Relaxed structures: Pnma Sn2S3(001) on P3221 SiO2(10-11)

2 cells of Sn2S3(001) on 2 of SiO2(10-11), with [010] along [2-1-1-3]; the film is strained by +3.2% and −3.9% in the plane and +0.7% along its normal. The learned potential PET-MAD placed the film on the substrate, for up to three pairs of terminations. DFT then relaxed up to 6 Å on each side of the interface, with the rest of the substrate held and the rest of the film rigid, and the same atoms of each slab alone.

The interface (72 O, 48 S, 36 Si and 32 Sn atoms), relaxed in r2SCAN+rVV10:
188
Lattice="2.437 6.8404 0 -9.748 0 0 0 0 64" pbc="T T F"
O -5.492 2.595 7.11
O -0.618 2.595 7.11
Si -6.115 3.105 8.403
Si -1.241 3.105 8.403
O -6.097 4.836 8.602
O -1.223 4.836 8.602
O -7.676 2.795 8.79
O -2.802 2.795 8.79
Si -6.719 5.871 9.565
Si -1.845 5.871 9.565
O -8.597 0.482 9.661
O -3.723 0.482 9.661
O -5.29 2.668 9.799
O -0.416 2.668 9.799
Si -8.653 2.146 9.852
Si -3.78 2.146 9.852
O -3.141 5.514 10.407
O 1.733 5.514 10.407
O -8.117 2.411 11.359
O -3.243 2.411 11.359
Si -3.751 5.906 11.881
Si 1.123 5.906 11.881
O -6.204 0.659 11.985
O -1.33 0.659 11.985
O -5.261 5.304 11.976
O -0.387 5.304 11.976
Si -7.153 1.862 12.511
Si -2.279 1.862 12.511
O -7.673 5.252 12.997
O -2.799 5.252 12.997
O -6.204 3.045 13.056
O -1.33 3.045 13.056
Si -6.179 4.657 13.182
Si -1.305 4.657 13.182
O -8.073 1.264 13.693
O -3.199 1.264 13.693
O -5.636 5.041 14.651
O -0.762 5.041 14.651
Si -8.616 1.648 15.161
Si -3.742 1.648 15.161
O -3.767 3.26 15.287
O 1.107 3.26 15.287
O -5.219 1.033 15.356
O -0.345 1.033 15.356
Si -4.701 4.455 15.832
Si 0.173 4.455 15.832
O -7.656 1.036 16.309
O -2.782 1.036 16.309
O -3.767 5.65 16.377
O 1.107 5.65 16.377
Si -6.179 0.421 16.504
Si -1.305 0.421 16.504
O -5.636 3.869 17.014
O -0.762 3.869 17.014
O -5.636 0.805 17.972
O -0.762 0.805 17.972
Si -6.179 4.253 18.482
Si -1.305 4.253 18.482
O -6.204 5.864 18.609
O -1.33 5.864 18.609
O -7.656 3.638 18.677
O -2.782 3.638 18.677
Si -9.575 0.219 19.154
Si -4.701 0.219 19.154
O -5.219 3.641 19.631
O -0.345 3.641 19.631
O -8.641 1.414 19.699
O -3.767 1.414 19.699
Si -8.616 3.026 19.826
Si -3.742 3.026 19.826
O -3.199 6.474 20.336
O 1.675 6.474 20.336
O -8.073 3.41 21.294
O -3.199 3.41 21.294
Si -1.407 0.012 21.75
Si -6.219 0.032 21.79
O -0.428 6.197 21.788
O -6.217 1.635 21.933
O -5.315 6.328 21.948
O -1.396 1.588 22.01
Si -7.145 2.831 22.49
Si -2.313 2.84 22.518
O -1.307 4.02 22.941
O -6.18 4.052 22.918
O -2.82 6.218 22.917
Si -1.332 5.619 23.023
O 1.935 6.179 23.077
Si -6.126 5.628 23.158
O -8.094 2.327 23.681
O -3.266 2.37 23.702
O -0.498 6.073 24.33
O -5.609 6.075 24.569
Si 1.059 5.953 24.709
O 1.559 4.5 25.061
Si -3.748 2.807 25.213
Si -8.503 2.896 25.166
O -3.718 4.417 25.311
O -5.245 2.281 25.393
O -0.329 2.747 25.428
O -0.928 0.284 25.624
Si -4.679 5.614 25.906
O -6.106 0.003 26.14
O -2.733 2.12 26.245
O -7.667 2.131 26.281
Si -1.173 1.724 26.4
Si -6.144 1.568 26.567
S -5.993 5.236 27.416
O -0.71 1.662 27.88
O -5.689 1.832 28.046
Sn -9.098 1.146 29.305
Sn -5.574 3.403 29.417
S -8.204 3.535 29.386
S -1.438 2.586 31.067
S -0.196 6.182 31.121
Sn 0.69 3.826 31.822
Sn -0.595 0.373 32.292
S -4.822 2.004 32.513
S -6.972 4.961 32.541
S -3.616 5.432 32.464
S -8.22 1.545 32.565
Sn -2.777 3.219 33.319
Sn -1.564 6.572 33.309
S -0.599 4.293 34.09
S -1.904 0.922 34.288
Sn -6.054 2.456 34.971
Sn -4.835 5.877 34.971
S -5.004 0.159 35.608
S -3.786 3.579 35.608
S 0.479 1.871 36.633
S 1.697 5.291 36.633
Sn -1.786 0.743 37.276
Sn -0.568 4.163 37.276
S -6.084 2.56 38.156
S -4.865 5.98 38.156
Sn -8.246 1.44 38.915
Sn -7.028 4.86 38.915
S -2.788 3.201 39.635
S -1.57 6.621 39.635
S -0.587 0.291 39.72
S 0.632 3.711 39.72
Sn -4.886 2.054 40.427
Sn -3.668 5.475 40.427
S -7.045 0.929 41.187
S -5.826 4.349 41.187
Sn -1.59 2.747 42.078
Sn -0.371 6.167 42.078
S -3.857 1.627 42.708
S -2.638 5.047 42.708
S -8.117 3.332 43.737
S -6.898 6.752 43.737
Sn -7.072 1.037 44.373
Sn -5.854 4.457 44.373
S -1.562 2.647 45.26
S -0.343 6.068 45.26
Sn -0.619 0.35 46.017
Sn 0.6 3.77 46.017
S -4.858 2.009 46.732
S -3.639 5.429 46.732
S -8.273 1.495 46.815
S -7.054 4.915 46.815
Sn -2.766 3.156 47.53
Sn -1.547 6.576 47.53
S -1.822 0.857 48.286
S -0.604 4.277 48.286
Sn -6.054 2.456 49.178
Sn -4.835 5.877 49.178
S -5.004 0.159 49.815
S -3.786 3.579 49.815
S 0.479 1.871 50.84
S 1.697 5.291 50.84
Sn -1.786 0.743 51.483
Sn -0.568 4.163 51.483
S -6.082 2.585 52.38
S -4.863 6.005 52.38
Sn -8.246 1.464 53.134
Sn -7.028 4.884 53.134
S -0.614 0.32 53.889
S -2.847 3.263 53.911
S 0.604 3.74 53.889
S -1.628 6.683 53.911
Sn -4.99 2.138 54.703
Sn -3.772 5.558 54.703
S -7.147 1.006 55.429
S -5.929 4.427 55.429
Sn -1.676 2.843 56.23
Sn -0.457 6.263 56.23
S -3.9 1.706 56.947
S -2.681 5.126 56.947

The strained slab of Pnma Sn2S3(001) alone (48 S and 32 Sn atoms), relaxed in r2SCAN+rVV10:
80
Lattice="2.437 6.8404 0 -9.748 0 0 0 0 40.96" pbc="T T F"
S -9.537 0.081 6.742
S -8.32 3.499 6.743
Sn -7.317 1.217 7.467
Sn -6.1 4.638 7.466
S -1.817 2.794 8.274
S -0.599 6.215 8.273
Sn -0.874 0.507 8.99
Sn 0.344 3.928 8.991
S -8.489 1.641 9.793
S -5.027 2.104 9.799
S -7.271 5.061 9.794
S -3.81 5.524 9.798
Sn -2.914 3.248 10.573
Sn -1.696 6.668 10.573
S -1.96 0.948 11.321
S -0.74 4.369 11.322
Sn -6.193 2.531 12.228
Sn -4.975 5.951 12.228
S -5.144 0.233 12.864
S -3.925 3.653 12.864
S 0.339 1.945 13.89
S 1.558 5.365 13.89
Sn -1.926 0.817 14.532
Sn -0.707 4.237 14.532
S -6.223 2.635 15.412
S -5.004 6.055 15.412
Sn -8.386 1.514 16.171
Sn -7.167 4.934 16.171
S -2.928 3.275 16.891
S -1.709 6.695 16.891
S -0.726 0.365 16.977
S 0.492 3.786 16.977
Sn -5.026 2.129 17.683
Sn -3.807 5.549 17.683
S -7.184 1.003 18.443
S -5.965 4.423 18.443
Sn -1.729 2.821 19.334
Sn -0.511 6.242 19.334
S -3.996 1.701 19.964
S -2.777 5.121 19.964
S -8.256 3.406 20.994
S -7.037 6.827 20.994
Sn -7.212 1.111 21.629
Sn -5.993 4.531 21.629
S -1.701 2.722 22.516
S -0.482 6.142 22.516
Sn -0.758 0.424 23.274
Sn 0.46 3.844 23.274
S -4.997 2.083 23.988
S -3.779 5.503 23.988
S -8.412 1.569 24.071
S -7.194 4.99 24.071
Sn -2.905 3.23 24.786
Sn -1.687 6.65 24.786
S -1.962 0.931 25.542
S -0.743 4.351 25.542
Sn -6.193 2.531 26.435
Sn -4.975 5.951 26.435
S -5.144 0.233 27.071
S -3.925 3.653 27.071
S 0.339 1.945 28.097
S 1.558 5.365 28.097
Sn -1.926 0.817 28.739
Sn -0.707 4.237 28.739
S -6.221 2.659 29.636
S -5.002 6.079 29.636
Sn -8.386 1.538 30.39
Sn -7.167 4.958 30.39
S -0.753 0.394 31.146
S 0.465 3.814 31.146
S -2.986 3.337 31.167
S -1.768 6.758 31.167
Sn -5.13 2.212 31.96
Sn -3.911 5.632 31.96
S -7.287 1.081 32.686
S -6.068 4.501 32.686
Sn -1.815 2.917 33.486
Sn -0.596 6.337 33.486
S -4.039 1.78 34.203
S -2.82 5.2 34.203

The interface (72 O, 48 S, 36 Si and 32 Sn atoms), relaxed in r2SCAN+rVV10:
188
Lattice="2.437 6.8404 0 -9.748 0 0 0 0 61.44" pbc="T T F"
O -6.531 0.142 6.744
O -1.657 0.142 6.744
O -6.568 5.485 6.891
O -1.694 5.485 6.891
Si -2.732 6.693 7.355
Si 2.142 6.693 7.355
O -8.046 3.316 7.476
O -3.172 3.316 7.476
Si -6.868 4.304 7.934
Si -1.994 4.304 7.934
O -9.238 1.047 8.089
O -4.364 1.047 8.089
Si -4.204 2.579 8.482
Si 0.67 2.579 8.482
O -5.615 3.442 8.499
O -0.741 3.442 8.499
O -7.765 5.482 8.933
O -2.891 5.482 8.933
O -8.293 2.608 9.931
O -3.419 2.608 9.931
O -6.335 0.697 10.302
O -1.461 0.697 10.302
Si -3.702 5.924 10.323
Si 1.172 5.924 10.323
O -5.158 5.261 10.524
O -0.284 5.261 10.524
Si -7.229 1.904 10.941
Si -2.355 1.904 10.941
O -6.204 3.045 11.52
O -1.33 3.045 11.52
O -7.618 5.372 11.499
O -2.744 5.372 11.499
Si -6.179 4.657 11.647
Si -1.305 4.657 11.647
O -8.073 1.264 12.157
O -3.199 1.264 12.157
O -5.636 5.041 13.115
O -0.762 5.041 13.115
Si -8.616 1.648 13.625
Si -3.742 1.648 13.625
O -5.219 1.033 13.82
O -0.345 1.033 13.82
O -3.767 3.26 13.752
O 1.107 3.26 13.752
Si -4.701 4.455 14.297
Si 0.173 4.455 14.297
O -7.656 1.036 14.773
O -2.782 1.036 14.773
O -3.767 5.65 14.842
O 1.107 5.65 14.842
Si -6.179 0.421 14.968
Si -1.305 0.421 14.968
O -5.636 3.869 15.478
O -0.762 3.869 15.478
O -5.636 0.805 16.437
O -0.762 0.805 16.437
Si -6.179 4.253 16.947
Si -1.305 4.253 16.947
O -7.656 3.638 17.142
O -2.782 3.638 17.142
O -6.204 5.864 17.073
O -1.33 5.864 17.073
Si -9.575 0.219 17.618
Si -4.701 0.219 17.618
O -5.219 3.641 18.095
O -0.345 3.641 18.095
O -8.641 1.414 18.163
O -3.767 1.414 18.163
Si -8.616 3.026 18.29
Si -3.742 3.026 18.29
O -3.199 6.474 18.8
O 1.675 6.474 18.8
O -8.073 3.41 19.758
O -3.199 3.41 19.758
Si -6.172 0.012 20.272
Si -1.31 0.031 20.262
O -6.197 1.627 20.387
O -1.301 1.649 20.383
O -5.216 6.233 20.428
O -0.352 6.281 20.499
Si -7.134 2.817 20.937
Si -2.236 2.848 20.92
O -2.779 6.25 21.43
O 2.09 6.262 21.403
O -6.208 4.021 21.478
O -1.323 4.038 21.503
Si -6.182 5.637 21.58
Si -1.293 5.657 21.667
O -8.027 2.203 22.143
O -3.155 2.225 22.105
O -5.646 6.058 23.028
O -0.74 6.032 23.135
Si -3.768 2.634 23.536
Si -8.536 2.609 23.618
O -5.173 1.881 23.748
O -3.86 4.216 23.685
O 1.024 4.189 23.671
O -0.188 1.767 23.852
Si -4.852 5.374 24.267
Si -0.054 5.198 24.419
Si -1.448 1.116 24.492
O -2.735 1.994 24.65
O -7.554 2.075 24.791
O -3.901 6.573 24.817
Si -6.127 1.312 24.922
O 0.98 6.472 24.958
O -5.891 4.78 25.307
O -0.932 4.52 25.478
S -5.259 1.691 26.834
Sn -6.165 4.183 27.246
S -3.64 4.944 27.334
Sn -7.217 0.317 28.078
S -1.676 2.089 28.806
S -0.474 5.626 28.848
Sn -2.643 4.386 29.517
Sn -3.732 1.002 29.847
S -8.134 2.825 30.288
S -4.708 3.205 30.29
S -6.924 6.238 30.337
S -3.499 6.759 30.329
Sn -0.462 1.684 31.094
Sn 0.715 5.063 31.091
S -1.456 3.963 31.849
S -2.597 0.52 31.992
Sn -6.961 2.391 32.762
Sn -5.742 5.811 32.762
S -9.229 1.268 33.399
S -8.01 4.689 33.399
S -3.745 2.977 34.424
S -2.527 6.397 34.424
Sn -2.699 0.684 35.067
Sn -1.48 4.105 35.067
S -6.931 2.287 35.947
S -5.712 5.708 35.947
Sn -4.769 3.408 36.706
Sn -3.55 6.828 36.706
S -0.478 1.647 37.425
S 0.74 5.067 37.425
S -3.898 1.136 37.511
S -2.68 4.556 37.511
Sn -8.128 2.793 38.218
Sn -6.91 6.213 38.218
S -7.188 0.499 38.978
S -5.97 3.919 38.978
Sn -1.677 2.1 39.869
Sn -0.458 5.521 39.869
S 0.59 3.221 40.498
S 1.808 6.641 40.498
S -4.898 1.515 41.528
S -3.679 4.936 41.528
Sn -7.161 0.39 42.164
Sn -5.942 3.811 42.164
S -1.705 2.2 43.05
S -0.487 5.62 43.05
Sn -3.866 1.078 43.808
Sn -2.648 4.498 43.808
S -8.157 2.839 44.523
S -6.938 6.259 44.523
S -4.742 3.352 44.606
S -3.523 6.773 44.606
Sn -0.501 1.692 45.321
Sn 0.718 5.112 45.321
S -2.663 0.571 46.077
S -1.444 3.991 46.077
Sn -6.961 2.391 46.969
Sn -5.742 5.811 46.969
S -9.229 1.268 47.606
S -8.01 4.689 47.606
S -3.745 2.977 48.631
S -2.527 6.397 48.631
Sn -2.699 0.684 49.273
Sn -1.48 4.105 49.273
S -6.933 2.263 50.171
S -5.715 5.683 50.171
Sn -4.768 3.384 50.925
Sn -3.55 6.804 50.925
S -3.871 1.107 51.68
S -0.42 1.585 51.702
S -2.652 4.528 51.68
S 0.799 5.005 51.702
Sn -8.024 2.71 52.494
Sn -6.806 6.13 52.494
S -7.086 0.421 53.22
S -5.867 3.841 53.22
Sn -1.591 2.005 54.021
Sn -0.372 5.425 54.021
S 0.633 3.142 54.738
S 1.851 6.562 54.738
